Relaxed structures: NaHgBiF6

One point defect at a time was put into NaHgBiF6: F vacancy (next to 1 Bi, 8 F, 2 Hg and 1 Na); F interstitial. The perfect cell has 27 atoms. Its lattice was held, and the atoms relaxed.

NaHgBiF6 (P3), relaxed in HSE06:
{"group": "P3", "cell": {"a": 6.079, "c": 3.718}, "sites": [["Bi", "1b", "1/3", "2/3", 0.3211], ["F", "3d", 0.0856, 0.3954, 0.8045], ["F", "3d", 0.3772, 0.3055, 0.2996], ["Hg", "1c", "2/3", "1/3", 0.7953], ["Na", "1a", 0, 0, 0.0125]]}

A neutral F vacancy (next to 1 Bi, 8 F, 2 Hg and 1 Na) in NaHgBiF6 (P3), 27-atom cell, spin-polarized, relaxed in HSE06:
26
Lattice="-3.0394 -5.2644 3.7181 6.0787 0 3.7181 -3.0394 5.2644 3.7181" pbc="T T T"
F -0.575 2.058 2.803
F 2.096 -0.624 2.954
F -1.491 -1.667 3.078
Na 0.003 0.023 3.698
F -2.338 3.282 4.618
F 0.667 -1.976 4.71
F -2.084 0.512 4.702
Bi 3.016 -1.831 4.884
Bi -3.18 -1.556 4.915
F 3.987 0.192 4.919
Bi 0.082 3.542 4.887
F 1.344 1.563 4.957
Hg -2.985 1.937 6.513
Hg -0.018 -3.529 6.626
Hg 3.099 1.712 6.574
F -1.543 -1.501 6.702
F -0.734 2.011 6.715
F 2.074 -0.508 6.75
F 1.458 3.448 6.833
F -3.842 -0.162 6.959
F 2.516 -3.186 7.129
Na -0.018 0.009 7.319
F 1.266 1.505 8.676
F -1.732 0.135 8.799
F 0.695 -1.604 8.869
Na -0.098 -0.122 10.656

A neutral F vacancy (next to 1 Bi, 8 F, 2 Hg and 1 Na) in NaHgBiF6 (P3), 27-atom cell, spin-polarized, relaxed in PBEsol:
26
Lattice="-3.0353 -5.2573 3.6765 6.0707 0 3.6765 -3.0353 5.2573 3.6765" pbc="T T T"
F -0.602 2.058 2.828
F 2.099 -0.584 2.918
F -1.483 -1.655 3.083
Na 0.007 0.005 3.613
F 0.706 -1.932 4.736
F -2.337 3.242 4.651
F -2.055 0.477 4.751
Bi 0.047 3.479 4.849
Bi 3.055 -1.812 4.878
Bi -3.182 -1.536 4.886
F 4.022 0.266 4.853
F 1.344 1.536 4.865
Hg -0.025 -3.554 6.529
Hg 3.089 1.734 6.546
F -1.526 -1.582 6.593
Hg -2.977 1.869 6.596
F 2.108 -0.44 6.671
F -0.681 2.038 6.661
F 1.499 3.479 6.734
F -3.889 -0.264 6.823
F 2.448 -3.135 6.917
Na -0.027 -0.018 7.153
F -1.793 0.187 8.6
F 1.286 1.501 8.603
F 0.649 -1.628 8.706
Na -0.119 -0.07 10.455

A neutral F vacancy (next to 1 Bi, 8 F, 2 Hg and 1 Na) in NaHgBiF6 (P3), 27-atom cell, spin-polarized, relaxed in r2SCAN:
26
Lattice="-3.0264 -5.2419 3.6968 6.0529 0 3.6968 -3.0264 5.2419 3.6968" pbc="T T T"
F -0.59 2.047 2.828
F 2.079 -0.609 2.941
F -1.471 -1.643 3.07
Na 0.006 0.016 3.659
F -2.347 3.266 4.634
F 0.671 -1.938 4.722
F -2.044 0.493 4.736
Bi 3.024 -1.817 4.887
Bi -3.16 -1.545 4.907
F 4.002 0.233 4.881
F 1.319 1.517 4.924
Bi 0.059 3.497 4.872
Hg -0.028 -3.525 6.591
Hg 3.075 1.714 6.568
Hg -2.969 1.89 6.564
F -1.528 -1.51 6.655
F 2.087 -0.48 6.708
F -0.701 2.014 6.688
F 1.472 3.46 6.771
F -3.865 -0.218 6.873
F 2.489 -3.16 7.007
Na -0.012 -0.001 7.239
F 1.296 1.479 8.614
F -1.756 0.187 8.687
F 0.659 -1.611 8.784
Na -0.111 -0.105 10.541

A neutral F interstitial in NaHgBiF6 (P3), 27-atom cell, spin-polarized, relaxed in HSE06:
28
Lattice="-3.0394 -5.2644 3.7181 6.0787 0 3.7181 -3.0394 5.2644 3.7181" pbc="T T T"
Na -0.016 0.032 2.557
F 2.196 -0.451 3.011
F -1.507 -1.617 3.084
F -0.725 2.147 3.055
F -1.799 -3.707 4.932
F 0.669 -2.289 4.929
F 0.275 0.271 4.888
F 4.097 0.344 4.906
F 1.616 1.67 4.915
F -2.345 3.433 4.948
Bi 2.999 -1.769 4.968
Bi -3.066 -1.713 4.972
F -2.35 0.556 4.989
Bi -0.034 3.541 4.972
Hg 0.003 -3.527 6.76
F -1.463 -1.655 6.761
F 2.165 -0.412 6.808
Hg -3.096 1.795 6.803
Hg 3.076 1.76 6.825
F -0.719 2.129 6.799
F 2.275 -3.079 6.909
F 1.553 3.488 6.923
F -3.864 -0.413 6.953
Na -0.023 0.015 7.234
F 0.711 -1.744 8.779
F -1.874 0.212 8.783
F 1.092 1.531 8.805
Na -0.039 0 10.43

A neutral F interstitial in NaHgBiF6 (P3), 27-atom cell, spin-polarized, relaxed in PBEsol:
28
Lattice="-3.0353 -5.2573 3.6765 6.0707 0 3.6765 -3.0353 5.2573 3.6765" pbc="T T T"
Na -0.003 0.013 2.616
F -0.771 2.152 2.942
F 2.173 -0.482 3.016
F -1.476 -1.626 3.083
F 4.156 0.314 4.829
F -0.075 0.64 4.848
F -1.769 -3.718 4.893
Bi -3.066 -1.739 4.905
Bi 3.027 -1.745 4.912
F 1.73 1.645 4.867
F -2.359 3.344 4.895
Bi -0.027 3.443 4.91
F 0.666 -2.146 4.955
F -2.228 0.499 4.964
Hg 0.042 -3.547 6.684
F -1.516 -1.696 6.714
F 2.175 -0.394 6.708
F 2.329 -3.122 6.801
Hg -3.088 1.769 6.81
Hg 3.05 1.763 6.785
F -0.754 2.128 6.83
F 1.539 3.509 6.78
F -3.878 -0.44 6.86
Na -0.037 -0.031 7.039
F 0.697 -1.726 8.603
F -1.934 0.226 8.646
F 1.232 1.534 8.668
Na -0.026 -0.021 10.274

A neutral F interstitial in NaHgBiF6 (P3), 27-atom cell, spin-polarized, relaxed in r2SCAN:
28
Lattice="-3.0264 -5.2419 3.6968 6.0529 0 3.6968 -3.0264 5.2419 3.6968" pbc="T T T"
Na -0.012 0.027 2.569
F 2.166 -0.452 3.019
F -0.716 2.126 3.046
F -1.49 -1.597 3.089
F -1.762 -3.716 4.913
F 0.664 -2.225 4.921
Bi -3.046 -1.713 4.942
Bi 2.986 -1.747 4.937
F 0.197 0.325 4.87
F 4.104 0.365 4.878
F 1.632 1.656 4.906
F -2.369 3.402 4.923
Bi -0.035 3.509 4.942
F -2.301 0.523 4.972
Hg 0.025 -3.511 6.735
F -1.468 -1.647 6.734
F 2.308 -3.095 6.841
F 2.143 -0.417 6.761
Hg -3.085 1.773 6.788
Hg 3.053 1.759 6.816
F -0.718 2.114 6.774
F 1.541 3.513 6.846
F -3.88 -0.431 6.889
Na -0.026 0.01 7.169
F 0.676 -1.763 8.695
F -1.885 0.248 8.702
F 1.146 1.513 8.716
Na -0.036 -0.004 10.354
